Relaxed point defects in Tm2TiO5 (Pnma)

Each is one defect in a periodic cell, named by the atoms that it adds and removes. Nearby atoms may have rearranged, and its site needn't be the most stable one. Unless it was free, the lattice is the bulk crystal's, which may come from another functional.

One interstitial Br atom (BrO60Ti12Tm24, charge -1), loosely relaxed in r2SCAN:
97
Lattice="10.1788 0 0 0 10.8595 0 0 0 11.119" pbc="T T T"
O 2.453 8.146 0.433
O 2.266 0.886 0.508
O 2.268 4.546 0.508
Tm 3.702 2.715 0.63
Tm 3.701 6.352 0.619
Tm 3.7 9.941 0.619
O 5.027 0.932 1.179
O 5.026 4.499 1.179
O 5.006 8.147 1.2
O 7.761 0.91 1.3
Ti 8.444 2.716 1.323
O 7.761 4.522 1.3
Ti 8.4 6.35 1.36
O 7.601 8.146 1.35
Ti 8.4 9.941 1.36
O 0.005 2.716 1.704
O 10.048 6.225 2.104
O 10.048 10.066 2.104
Tm 1.218 0.922 2.533
O 2.56 2.717 2.548
Tm 1.218 4.511 2.534
O 2.509 6.34 2.547
Tm 1.209 8.144 2.533
O 2.508 9.952 2.548
O 7.604 2.716 3.025
O 7.503 6.33 3.016
O 7.503 9.962 3.016
Tm 6.276 0.921 3.073
Tm 6.275 4.512 3.072
Tm 6.217 8.145 3.104
O 5.096 2.717 3.9
O 5.053 6.313 3.91
O 5.053 9.978 3.909
O 2.669 0.909 4.298
Ti 3.357 2.717 4.272
O 2.669 4.524 4.298
Ti 3.316 6.348 4.285
O 2.685 8.146 4.291
Ti 3.316 9.944 4.285
O 10.139 0.989 4.403
O 10.138 4.442 4.405
O 10.165 8.147 4.454
Tm 8.813 2.714 4.937
Tm 8.843 6.316 4.854
Tm 8.842 9.978 4.854
O 7.393 0.903 5.039
O 7.396 4.53 5.039
O 7.426 8.146 5.028
O 2.822 2.716 6.079
O 2.756 6.341 6.098
O 2.754 9.95 6.099
Tm 1.374 0.932 6.196
Tm 1.376 4.503 6.196
Tm 1.281 8.144 6.391
O 0.009 6.188 6.652
O 0.01 10.102 6.651
O 0.065 2.718 6.78
O 7.525 2.717 6.83
O 7.533 6.335 6.824
Ti 6.889 8.146 6.841
O 7.532 9.957 6.824
Ti 6.854 0.903 6.851
Ti 6.854 4.53 6.851
O 5.114 0.924 7.232
O 5.114 4.509 7.233
O 5.162 8.146 7.201
Tm 3.938 6.301 8.032
Tm 3.939 9.992 8.033
O 2.592 0.923 8.111
Tm 3.889 2.716 8.06
O 2.593 4.51 8.112
O 2.819 8.147 8.105
O 0.324 8.147 8.46
O 7.662 0.904 8.568
Tm 8.959 2.716 8.629
O 7.663 4.529 8.568
Tm 8.992 6.352 8.58
O 7.693 8.146 8.601
Tm 8.991 9.941 8.58
O 10.177 0.891 9.422
O 10.176 4.541 9.421
Ti 1.813 8.146 9.679
Ti 1.736 0.908 9.811
Ti 1.736 4.524 9.811
O 2.404 6.328 9.799
O 2.404 9.964 9.798
O 2.408 2.716 9.858
O 5.135 2.718 9.94
O 5.127 6.321 9.943
O 5.129 9.969 9.944
Tm 6.471 0.908 10.505
Tm 6.472 4.526 10.505
Tm 6.447 8.144 10.51
O 7.886 2.717 10.622
O 7.797 6.3 10.641
O 7.797 9.992 10.641
Br 9.943 8.146 11.063

One interstitial Br atom (BrO60Ti12Tm24, charge +1), loosely relaxed in r2SCAN:
97
Lattice="10.1788 0 0 0 10.8595 0 0 0 11.119" pbc="T T T"
O 2.301 0.909 0.507
O 2.263 4.564 0.502
O 2.532 8.201 0.49
Tm 3.704 2.717 0.624
Tm 3.76 6.335 0.636
Tm 3.78 10.003 0.644
O 5.068 0.948 1.178
O 5.017 4.503 1.173
O 5.081 8.153 1.191
O 7.796 0.882 1.267
Ti 8.451 2.691 1.301
O 7.709 4.488 1.282
Ti 8.249 6.297 1.318
O 7.696 8.129 1.301
Ti 8.454 9.936 1.316
O 0.007 2.72 1.712
O 0.012 9.955 1.749
O 10.086 6.296 1.811
Tm 1.223 0.913 2.501
O 2.551 2.711 2.55
Tm 1.254 4.487 2.52
O 2.49 6.352 2.547
Tm 1.298 8.211 2.557
O 2.562 9.985 2.56
O 7.623 2.7 3.006
O 7.547 6.311 3.029
O 7.621 9.946 3.015
Tm 6.324 0.902 3.065
Tm 6.267 4.479 3.084
Tm 6.276 8.16 3.09
O 5.107 2.692 3.897
O 5.073 6.32 3.859
O 5.114 9.978 3.884
O 2.673 0.917 4.3
Ti 3.367 2.708 4.275
O 2.691 4.52 4.284
Ti 3.343 6.334 4.254
O 2.715 8.169 4.295
Ti 3.379 9.987 4.28
O 10.136 0.904 4.386
O 10.133 4.534 4.376
O 10.168 8.143 4.379
Tm 8.817 2.708 4.916
Tm 8.806 6.327 4.927
Tm 8.816 9.957 4.92
O 7.407 0.899 5.039
O 7.394 4.514 5.034
O 7.421 8.14 5.049
O 2.787 2.723 6.074
O 2.774 6.342 6.063
O 2.8 9.968 6.079
Tm 1.375 0.915 6.195
Tm 1.378 4.524 6.19
Tm 1.389 8.155 6.187
O 0.056 2.72 6.725
O 0.029 6.338 6.734
O 0.06 9.949 6.733
Ti 6.827 0.914 6.838
O 7.52 2.706 6.812
Ti 6.814 4.496 6.833
O 7.481 6.313 6.818
O 7.503 9.962 6.827
Ti 6.851 8.148 6.857
O 5.087 0.93 7.215
O 5.08 4.503 7.229
O 5.122 8.161 7.254
Tm 3.87 2.72 8.046
Tm 3.919 6.321 8.022
Tm 3.93 10.003 8.028
O 2.571 0.921 8.106
O 2.572 4.535 8.097
O 2.649 8.171 8.083
O 7.644 0.911 8.562
Tm 8.972 2.709 8.611
O 7.634 4.496 8.552
Tm 8.898 6.27 8.555
O 7.706 8.129 8.564
Tm 8.941 9.995 8.59
O 0.109 8.192 9.295
O 0.009 0.903 9.399
O 0.005 4.526 9.365
Ti 1.744 0.931 9.812
O 2.4 2.739 9.845
Ti 1.741 4.546 9.797
O 2.497 6.353 9.81
Ti 1.943 8.186 9.794
O 2.488 9.993 9.83
O 5.127 2.674 9.932
O 5.114 6.328 9.921
O 5.181 9.978 9.939
Tm 6.493 0.906 10.487
Tm 6.415 4.476 10.468
Tm 6.437 8.146 10.475
O 7.895 2.713 10.606
O 7.663 6.279 10.621
O 7.934 9.917 10.61
Br 0.008 7.245 11.113

One interstitial Br atom (BrO60Ti12Tm24, charge +3), loosely relaxed in r2SCAN:
97
Lattice="10.1788 0 0 0 10.8595 0 0 0 11.119" pbc="T T T"
Br 0.004 9.056 0.003
O 2.221 0.837 0.49
O 2.271 4.523 0.507
O 1.81 8.266 0.478
Tm 3.66 2.703 0.637
Tm 3.794 6.202 0.694
Tm 3.743 10.002 0.681
O 4.845 8.108 1.139
O 4.945 0.925 1.179
O 7.588 0.852 1.235
O 5.044 4.489 1.17
Ti 8.42 2.71 1.308
O 7.793 4.53 1.285
Ti 8.399 6.355 1.348
O 7.529 8.212 1.308
Ti 8.19 9.993 1.508
O 10.145 2.683 1.723
O 10.114 6.35 1.811
O 10.028 9.949 1.821
Tm 1.231 0.942 2.531
O 2.508 2.716 2.541
Tm 1.168 4.518 2.5
O 2.522 6.329 2.528
O 2.442 9.918 2.557
Tm 1.217 8.059 2.668
O 7.588 2.674 2.991
O 7.559 6.354 3.022
Tm 6.183 0.959 3.126
Tm 6.308 4.505 3.084
Tm 6.181 8.104 3.134
O 7.491 9.972 3.154
O 5.027 9.959 3.825
O 5.069 2.748 3.886
O 5.071 6.281 3.855
O 2.674 0.917 4.282
Ti 3.33 2.733 4.271
O 2.62 4.515 4.273
Ti 3.343 6.286 4.271
O 2.686 8.111 4.318
Ti 3.309 9.957 4.259
O 10.115 0.876 4.378
O 10.109 4.523 4.397
O 10.1 8.144 4.421
Tm 8.816 2.705 4.917
Tm 8.787 6.315 4.925
O 7.387 4.503 5.042
O 7.363 8.122 5.05
Tm 8.794 9.962 4.961
O 7.359 0.936 5.05
O 2.787 2.724 6.081
O 2.816 6.288 6.071
O 2.809 9.958 6.072
Tm 1.388 0.91 6.196
Tm 1.358 4.519 6.204
Tm 1.38 8.12 6.161
O 0.063 2.702 6.725
O 0.059 6.349 6.745
O 0.075 9.94 6.699
O 7.553 2.71 6.849
O 7.503 6.308 6.842
O 7.488 9.972 6.803
Ti 6.831 0.939 6.851
Ti 6.843 4.492 6.852
Ti 6.865 8.125 6.863
O 5.105 4.477 7.237
O 5.102 0.942 7.265
O 5.148 8.122 7.299
Tm 3.867 2.719 8.04
Tm 3.987 6.264 7.996
O 2.682 8.107 7.97
Tm 3.991 9.978 7.984
O 2.617 0.872 8.094
O 2.584 4.549 8.132
Tm 8.959 10.02 8.453
O 7.653 0.894 8.592
Tm 9.006 2.707 8.623
O 7.666 4.507 8.581
Tm 8.943 6.283 8.593
O 7.731 8.167 8.568
O 0.063 0.876 9.299
O 0.149 8.146 9.304
O 0.027 4.541 9.402
Ti 1.983 8.09 9.616
Ti 1.776 0.87 9.769
O 2.385 2.691 9.838
Ti 1.753 4.51 9.816
O 2.649 9.874 9.805
O 5.223 6.298 9.944
O 2.575 6.368 9.892
O 5.132 2.73 9.954
O 5.333 9.97 9.985
Tm 6.381 1.016 10.429
Tm 6.424 8.075 10.438
Tm 6.513 4.518 10.485
O 7.902 2.697 10.617
O 7.947 6.382 10.63
O 8.391 9.835 10.648

One interstitial Br atom (BrO60Ti12Tm24, atomic moments summing to 0.9 μB), loosely relaxed in r2SCAN:
97
Lattice="10.1788 0 0 0 10.8595 0 0 0 11.119" pbc="T T T"
O 2.276 0.889 0.517
O 2.275 4.545 0.517
O 2.451 8.147 0.495
Tm 3.696 2.716 0.638
Tm 3.728 6.332 0.646
Tm 3.728 9.961 0.647
O 5.029 0.929 1.186
O 5.027 4.502 1.185
O 5.042 8.146 1.197
O 7.755 0.915 1.296
Ti 8.446 2.715 1.321
O 7.753 4.515 1.299
Ti 8.396 6.322 1.347
O 7.677 8.146 1.321
Ti 8.402 9.967 1.344
O 0.004 2.716 1.716
O 10.104 10.017 1.941
O 10.097 6.273 1.956
Tm 1.217 0.916 2.53
Tm 1.216 4.517 2.531
Tm 1.238 8.146 2.541
O 2.546 2.717 2.559
O 2.524 6.338 2.562
O 2.525 9.955 2.563
O 7.607 2.715 3.024
O 7.543 6.328 3.019
O 7.548 9.963 3.018
Tm 6.283 0.921 3.077
Tm 6.281 4.51 3.078
Tm 6.257 8.147 3.095
O 5.094 2.715 3.897
O 5.073 6.326 3.897
O 5.074 9.967 3.897
O 2.673 0.91 4.305
Ti 3.356 2.717 4.278
O 2.673 4.523 4.305
Ti 3.338 6.337 4.283
O 2.672 8.147 4.31
Ti 3.339 9.957 4.284
O 10.13 0.949 4.401
O 10.13 4.482 4.403
O 10.15 8.147 4.428
Tm 8.812 2.716 4.931
Tm 8.821 6.322 4.89
Tm 8.82 9.971 4.892
O 7.387 0.906 5.042
O 7.388 4.527 5.041
O 7.415 8.146 5.042
O 2.799 2.717 6.087
O 2.771 6.335 6.093
O 2.773 9.958 6.094
Tm 1.372 0.92 6.2
Tm 1.372 4.514 6.201
Tm 1.349 8.147 6.261
O 0.026 6.261 6.685
O 0.026 10.034 6.683
Ti 6.827 0.919 6.845
O 0.057 2.717 6.764
O 7.517 2.717 6.823
Ti 6.827 4.516 6.845
O 7.507 6.328 6.824
O 7.506 9.965 6.826
Ti 6.863 8.146 6.853
O 5.089 0.929 7.236
O 5.09 4.504 7.237
O 5.136 8.146 7.236
Tm 3.928 6.304 8.039
Tm 3.928 9.989 8.04
O 2.574 0.911 8.123
Tm 3.87 2.716 8.065
O 2.574 4.523 8.123
O 2.738 8.147 8.09
O 7.639 0.922 8.564
Tm 8.957 2.717 8.629
O 7.64 4.513 8.564
Tm 8.939 6.303 8.572
O 7.689 8.145 8.587
O 0.273 8.159 8.624
Tm 8.939 9.991 8.572
O 10.173 0.887 9.42
O 10.173 4.547 9.419
Ti 1.732 0.908 9.822
Ti 1.731 4.528 9.822
O 2.441 6.335 9.831
Ti 1.886 8.148 9.757
O 2.443 9.959 9.832
O 2.387 2.717 9.861
O 5.12 2.714 9.948
O 5.13 6.327 9.947
O 5.134 9.965 9.948
Tm 6.46 0.916 10.502
Tm 6.458 4.515 10.502
Tm 6.441 8.144 10.502
O 7.885 2.717 10.621
O 7.79 6.291 10.634
O 7.803 9.996 10.63
Br 9.925 8.118 10.892

One interstitial Br atom (BrO60Ti12Tm24, charge +2, atomic moments summing to 0.9 μB), loosely relaxed in r2SCAN:
97
Lattice="10.1788 0 0 0 10.8595 0 0 0 11.119" pbc="T T T"
Br 0.006 9.041 0.004
O 2.216 0.853 0.501
O 2.268 4.533 0.506
O 1.836 8.263 0.48
Tm 3.662 2.706 0.635
Tm 3.754 6.241 0.676
Tm 3.714 9.992 0.66
O 4.86 8.121 1.14
O 7.667 0.835 1.238
O 4.96 0.914 1.169
O 5.021 4.512 1.161
Ti 8.428 2.704 1.31
O 7.777 4.523 1.276
Ti 8.399 6.354 1.347
O 7.584 8.184 1.328
Ti 8.314 9.975 1.56
O 10.154 2.694 1.722
O 10.107 6.35 1.842
O 9.928 10.05 2.418
O 2.523 2.73 2.545
Tm 1.177 4.526 2.505
O 2.512 6.354 2.538
O 2.461 9.92 2.55
Tm 1.227 0.938 2.556
Tm 1.179 8.099 2.686
O 7.576 2.675 2.983
O 7.537 6.33 3.016
Tm 6.182 0.943 3.105
Tm 6.288 4.504 3.071
Tm 6.172 8.099 3.114
O 7.393 9.958 3.11
O 5.068 2.741 3.879
O 5.049 6.286 3.868
O 5.009 9.948 3.872
O 2.67 0.916 4.291
Ti 3.333 2.733 4.271
O 2.622 4.524 4.28
Ti 3.321 6.307 4.285
O 2.642 8.122 4.349
Ti 3.293 9.946 4.286
O 10.135 0.976 4.433
O 10.105 4.503 4.378
O 10.106 8.087 4.488
Tm 8.807 2.716 4.919
Tm 8.783 6.299 4.906
Tm 8.833 9.97 4.864
O 7.37 0.926 5.027
O 7.364 4.497 5.037
O 7.373 8.12 5.021
O 2.809 2.727 6.085
O 2.803 6.298 6.095
O 2.802 9.964 6.102
Tm 1.392 0.925 6.216
Tm 1.365 4.507 6.203
Tm 1.341 8.113 6.257
O 0.069 9.995 6.633
O 0.068 2.721 6.744
O 0.038 6.248 6.689
Ti 6.853 0.915 6.837
O 7.55 2.699 6.843
O 7.505 6.308 6.831
Ti 6.881 8.136 6.836
O 7.532 9.96 6.773
Ti 6.84 4.491 6.851
O 5.106 4.484 7.242
O 5.165 8.135 7.249
O 5.125 0.939 7.256
Tm 3.99 6.281 8.016
O 2.781 8.126 8.011
Tm 4.002 9.984 8.007
O 2.638 0.895 8.105
Tm 3.885 2.72 8.05
O 2.596 4.547 8.137
Tm 8.998 9.983 8.434
O 7.661 0.868 8.586
Tm 8.995 2.698 8.617
O 7.649 4.495 8.578
Tm 8.947 6.286 8.566
O 7.713 8.164 8.573
O 0.246 8.034 8.706
O 0.068 0.875 9.276
O 0.019 4.528 9.399
Ti 1.862 8.108 9.562
Ti 1.775 0.871 9.774
O 2.398 2.701 9.847
Ti 1.745 4.517 9.811
O 2.592 9.901 9.792
O 2.505 6.385 9.879
O 5.151 2.716 9.962
O 5.212 6.313 9.953
O 5.318 9.963 9.984
Tm 6.414 0.99 10.446
Tm 6.51 4.521 10.488
Tm 6.458 8.088 10.461
O 7.904 2.693 10.615
O 7.957 6.371 10.621
O 8.368 9.816 10.643

One interstitial Br atom (BrO60Ti12Tm24, charge +3), loosely relaxed in HSE06:
97
Lattice="10.1788 0 0 0 10.8595 0 0 0 11.119" pbc="T T T"
Br 0.001 9.048 0.004
O 2.23 0.839 0.477
O 2.272 4.524 0.494
O 1.768 8.285 0.465
Tm 3.659 2.703 0.633
Tm 3.792 6.202 0.691
Tm 3.746 10.006 0.677
O 4.84 8.109 1.134
O 7.601 0.845 1.233
O 4.95 0.924 1.174
O 5.047 4.493 1.166
Ti 8.416 2.716 1.314
O 7.792 4.532 1.294
O 7.533 8.213 1.316
Ti 8.396 6.351 1.354
Ti 8.193 9.991 1.51
O 10.128 2.683 1.718
O 10.095 6.349 1.821
O 10.022 9.922 1.786
Tm 1.229 0.935 2.52
O 2.499 2.713 2.541
Tm 1.169 4.516 2.496
O 2.514 6.326 2.531
O 2.44 9.917 2.557
Tm 1.216 8.06 2.665
O 7.581 2.675 2.988
O 7.554 6.352 3.022
Tm 6.188 0.956 3.13
Tm 6.307 4.505 3.092
Tm 6.187 8.103 3.142
O 7.494 9.973 3.145
O 5.016 9.958 3.829
O 5.052 2.739 3.88
O 5.056 6.284 3.859
O 2.67 0.912 4.271
Ti 3.325 2.727 4.262
O 2.622 4.511 4.265
Ti 3.338 6.283 4.266
O 2.684 8.109 4.311
Ti 3.308 9.956 4.253
O 10.117 0.875 4.377
O 10.111 4.524 4.401
O 10.106 8.143 4.424
Tm 8.814 2.707 4.922
Tm 8.787 6.316 4.933
Tm 8.795 9.962 4.964
O 7.36 0.934 5.061
O 7.386 4.506 5.055
O 7.364 8.126 5.062
O 2.788 2.719 6.067
O 2.815 6.288 6.061
O 2.808 9.958 6.06
Tm 1.388 0.909 6.189
Tm 1.359 4.517 6.199
Tm 1.379 8.12 6.157
O 0.061 2.703 6.72
O 0.056 6.347 6.745
O 0.069 9.941 6.696
O 7.493 9.974 6.811
Ti 6.836 0.939 6.856
O 7.551 2.712 6.857
Ti 6.849 4.496 6.86
O 7.504 6.311 6.852
Ti 6.867 8.128 6.87
O 5.122 4.483 7.241
O 5.119 0.938 7.263
O 5.159 8.127 7.294
Tm 3.867 2.719 8.03
Tm 3.984 6.267 7.991
O 2.679 8.111 7.978
Tm 3.986 9.979 7.979
O 2.621 0.873 8.098
O 2.592 4.55 8.133
Tm 8.962 10.021 8.456
O 7.661 0.894 8.592
Tm 9.005 2.708 8.626
O 7.675 4.511 8.581
Tm 8.945 6.289 8.603
O 7.734 8.167 8.567
O 0.081 0.873 9.294
O 0.154 8.166 9.339
O 0.045 4.544 9.405
Ti 1.98 8.092 9.615
Ti 1.779 0.872 9.766
O 2.382 2.692 9.827
Ti 1.758 4.51 9.808
O 2.644 9.871 9.802
O 5.22 6.299 9.948
O 2.57 6.377 9.888
O 5.127 2.73 9.956
O 5.337 9.973 9.99
Tm 6.379 1.02 10.43
Tm 6.423 8.073 10.444
Tm 6.512 4.522 10.489
O 7.9 2.701 10.628
O 7.941 6.382 10.644
O 8.429 9.803 10.659

One interstitial Br atom (BrO60Ti12Tm24, charge +2, atomic moments summing to 0.9 μB), relaxed in HSE06:
97
Lattice="10.1788 0 0 0 10.8595 0 0 0 11.119" pbc="T T T"
Br 0.005 9.038 0.004
O 2.226 0.851 0.488
O 2.269 4.53 0.495
O 1.793 8.279 0.463
Tm 3.659 2.707 0.628
Tm 3.763 6.227 0.672
Tm 3.721 9.992 0.66
O 4.853 8.113 1.139
O 7.654 0.834 1.238
O 4.955 0.915 1.168
O 5.029 4.511 1.161
Ti 8.417 2.706 1.316
O 7.78 4.526 1.287
O 7.573 8.188 1.335
Ti 8.392 6.353 1.355
Ti 8.284 9.976 1.558
O 10.131 2.694 1.717
O 10.086 6.345 1.851
O 9.928 10.027 2.31
O 2.509 2.724 2.545
Tm 1.175 4.525 2.502
O 2.507 6.349 2.535
Tm 1.217 0.931 2.552
O 2.459 9.922 2.552
Tm 1.179 8.098 2.675
O 7.57 2.674 2.985
O 7.529 6.331 3.015
Tm 6.18 0.946 3.112
Tm 6.292 4.502 3.081
Tm 6.174 8.101 3.125
O 7.394 9.964 3.114
O 5.047 2.737 3.882
O 5.035 6.287 3.872
O 4.994 9.95 3.877
O 2.668 0.914 4.283
Ti 3.322 2.73 4.265
O 2.623 4.523 4.271
Ti 3.316 6.305 4.277
O 2.644 8.119 4.337
Ti 3.289 9.947 4.279
O 10.135 0.961 4.432
O 10.108 4.503 4.383
O 10.109 8.1 4.477
Tm 8.814 2.712 4.927
Tm 8.786 6.302 4.915
Tm 8.831 9.971 4.884
O 7.367 0.927 5.041
O 7.368 4.498 5.049
O 7.375 8.122 5.033
O 2.806 2.724 6.073
O 2.806 6.296 6.081
O 2.8 9.963 6.089
Tm 1.388 0.923 6.207
Tm 1.359 4.511 6.195
Tm 1.344 8.113 6.237
O 0.066 9.986 6.644
O 0.065 2.721 6.74
O 0.039 6.265 6.69
Ti 6.858 0.917 6.846
O 7.504 6.309 6.838
Ti 6.885 8.137 6.842
O 7.531 9.964 6.785
O 7.551 2.7 6.853
Ti 6.851 4.493 6.857
O 5.126 4.486 7.239
O 5.18 8.135 7.243
O 5.14 0.935 7.252
Tm 3.88 2.722 8.04
Tm 3.993 6.278 8.008
O 2.779 8.121 8.007
Tm 4.001 9.983 7.997
O 2.645 0.891 8.107
O 2.603 4.549 8.135
Tm 8.998 9.984 8.446
O 7.667 0.871 8.59
Tm 8.998 2.7 8.621
O 7.665 4.501 8.577
Tm 8.956 6.293 8.57
O 7.714 8.162 8.571
O 0.245 8.059 8.814
O 0.088 0.876 9.272
O 0.042 4.534 9.403
Ti 1.892 8.107 9.565
Ti 1.782 0.869 9.768
O 2.391 2.699 9.835
Ti 1.755 4.518 9.804
O 2.604 9.895 9.787
O 2.52 6.387 9.877
O 5.142 2.717 9.96
O 5.217 6.31 9.953
O 5.327 9.972 9.985
Tm 6.403 1.003 10.449
Tm 6.513 4.519 10.494
Tm 6.452 8.088 10.463
O 7.903 2.698 10.626
O 7.948 6.371 10.634
O 8.412 9.794 10.662

One interstitial Br atom (BrO60Ti12Tm24, charge +1), loosely relaxed in HSE06:
97
Lattice="10.1788 0 0 0 10.8595 0 0 0 11.119" pbc="T T T"
O 2.3 0.906 0.493
O 2.266 4.562 0.489
O 2.535 8.2 0.47
Tm 3.703 2.715 0.619
Tm 3.757 6.334 0.627
Tm 3.779 10.001 0.637
O 5.069 0.942 1.176
O 5.016 4.505 1.17
O 5.081 8.151 1.188
O 7.792 0.888 1.277
Ti 8.439 2.697 1.311
O 7.702 4.494 1.295
Ti 8.242 6.297 1.33
O 7.701 8.131 1.312
Ti 8.443 9.942 1.324
O 10.162 2.721 1.707
O 10.167 9.957 1.742
O 10.073 6.301 1.766
Tm 1.216 0.914 2.492
O 2.533 2.714 2.545
Tm 1.244 4.492 2.508
O 2.478 6.355 2.544
Tm 1.288 8.214 2.55
O 2.547 9.984 2.557
O 7.611 2.702 3.01
O 7.534 6.31 3.027
O 7.61 9.95 3.015
Tm 6.32 0.904 3.073
Tm 6.259 4.479 3.092
Tm 6.273 8.163 3.092
O 5.081 2.697 3.889
O 5.052 6.321 3.86
O 5.091 9.978 3.879
Ti 3.334 6.334 4.245
O 2.672 0.916 4.287
Ti 3.354 2.71 4.262
O 2.685 4.523 4.27
O 2.71 8.169 4.282
Ti 3.369 9.985 4.271
O 10.138 0.903 4.389
O 10.135 4.538 4.378
O 10.169 8.143 4.38
Tm 8.818 2.709 4.923
Tm 8.806 6.328 4.933
Tm 8.816 9.957 4.927
O 7.392 4.515 5.045
O 7.406 0.898 5.052
O 7.418 8.139 5.061
O 2.79 2.724 6.06
O 2.777 6.341 6.051
O 2.802 9.968 6.068
Tm 1.377 0.914 6.189
Tm 1.379 4.525 6.184
Tm 1.389 8.154 6.179
O 0.056 2.719 6.723
O 0.026 6.337 6.731
O 0.059 9.948 6.733
Ti 6.841 0.913 6.849
O 7.524 2.706 6.825
Ti 6.826 4.497 6.841
O 7.487 6.312 6.83
O 7.51 9.96 6.842
Ti 6.862 8.147 6.868
O 5.113 0.927 7.223
O 5.104 4.505 7.233
O 5.145 8.158 7.253
Tm 3.874 2.719 8.04
Tm 3.922 6.318 8.019
Tm 3.936 10.002 8.02
O 2.584 0.92 8.102
O 2.583 4.533 8.096
O 2.663 8.17 8.084
O 7.66 0.909 8.567
Tm 8.978 2.709 8.62
O 7.647 4.498 8.555
Tm 8.907 6.268 8.561
O 7.718 8.126 8.569
Tm 8.95 9.99 8.604
O 0.125 8.181 9.337
O 0.032 0.9 9.405
O 0.027 4.527 9.371
Ti 1.755 0.925 9.801
O 2.401 2.733 9.835
Ti 1.751 4.54 9.788
O 2.494 6.35 9.799
Ti 1.955 8.184 9.781
O 2.494 9.988 9.816
O 5.124 2.682 9.936
O 5.113 6.329 9.924
O 5.179 9.978 9.943
Tm 6.491 0.909 10.492
Tm 6.415 4.48 10.476
Tm 6.438 8.146 10.485
O 7.894 2.716 10.619
O 7.66 6.28 10.642
O 7.928 9.921 10.623
Br 0.008 7.243 11.112

One interstitial Br atom (BrO60Ti12Tm24, atomic moments summing to 0.8 μB), loosely relaxed in HSE06:
97
Lattice="10.1788 0 0 0 10.8595 0 0 0 11.119" pbc="T T T"
O 2.277 0.889 0.502
O 2.276 4.545 0.502
O 2.465 8.147 0.481
Tm 3.693 2.716 0.631
Tm 3.732 6.332 0.64
Tm 3.733 9.962 0.641
O 5.032 0.929 1.182
O 5.03 4.503 1.181
O 5.054 8.146 1.192
O 7.749 0.917 1.309
Ti 8.435 2.716 1.33
O 7.749 4.514 1.311
O 7.697 8.146 1.331
Ti 8.39 6.317 1.361
Ti 8.394 9.973 1.358
O 10.16 2.717 1.711
O 10.08 6.273 1.945
O 10.086 10.017 1.931
Tm 1.211 0.914 2.519
Tm 1.211 4.519 2.52
Tm 1.231 8.147 2.536
O 2.531 2.716 2.555
O 2.512 6.339 2.558
O 2.513 9.954 2.559
O 7.599 2.715 3.028
O 7.535 6.325 3.022
O 7.539 9.967 3.022
Tm 6.279 0.923 3.085
Tm 6.277 4.508 3.085
Tm 6.261 8.147 3.095
O 5.069 2.716 3.893
O 5.05 6.325 3.89
O 5.051 9.967 3.89
O 2.667 0.908 4.292
Ti 3.342 2.716 4.266
O 2.667 4.525 4.292
Ti 3.328 6.336 4.273
O 2.667 8.147 4.301
Ti 3.329 9.957 4.273
O 10.13 0.948 4.403
O 10.131 4.484 4.404
O 10.155 8.147 4.43
Tm 8.811 2.716 4.938
Tm 8.821 6.322 4.902
Tm 8.82 9.97 4.904
O 7.385 0.906 5.055
O 7.385 4.527 5.054
O 7.414 8.146 5.055
O 2.796 2.716 6.072
O 2.773 6.336 6.082
O 2.774 9.956 6.082
Tm 1.37 0.918 6.195
Tm 1.37 4.515 6.195
Tm 1.352 8.147 6.253
O 0.023 6.263 6.688
O 0.024 10.031 6.687
O 0.053 2.716 6.763
O 7.518 2.717 6.834
O 7.506 6.326 6.839
O 7.505 9.966 6.84
Ti 6.834 0.919 6.854
Ti 6.834 4.515 6.853
Ti 6.868 8.146 6.862
O 5.109 0.927 7.236
O 5.109 4.507 7.237
O 5.155 8.146 7.232
Tm 3.93 6.304 8.036
Tm 3.931 9.989 8.036
O 2.583 0.91 8.12
Tm 3.869 2.717 8.057
O 2.583 4.524 8.12
O 2.749 8.147 8.101
O 7.651 0.92 8.566
Tm 8.962 2.717 8.636
O 7.652 4.514 8.566
Tm 8.941 6.301 8.58
O 7.698 8.145 8.588
Tm 8.941 9.991 8.581
O 0.284 8.157 8.655
O 0.013 0.886 9.422
O 0.013 4.548 9.421
Ti 1.739 0.906 9.813
O 2.383 2.717 9.849
Ti 1.739 4.529 9.813
O 2.444 6.336 9.823
Ti 1.904 8.148 9.76
O 2.446 9.958 9.824
O 5.115 2.715 9.948
O 5.132 6.326 9.949
O 5.136 9.967 9.95
Tm 6.46 0.917 10.508
Tm 6.459 4.515 10.509
Tm 6.45 8.145 10.512
O 7.885 2.717 10.633
O 7.803 9.999 10.648
O 7.792 6.29 10.652
Br 9.932 8.123 10.855
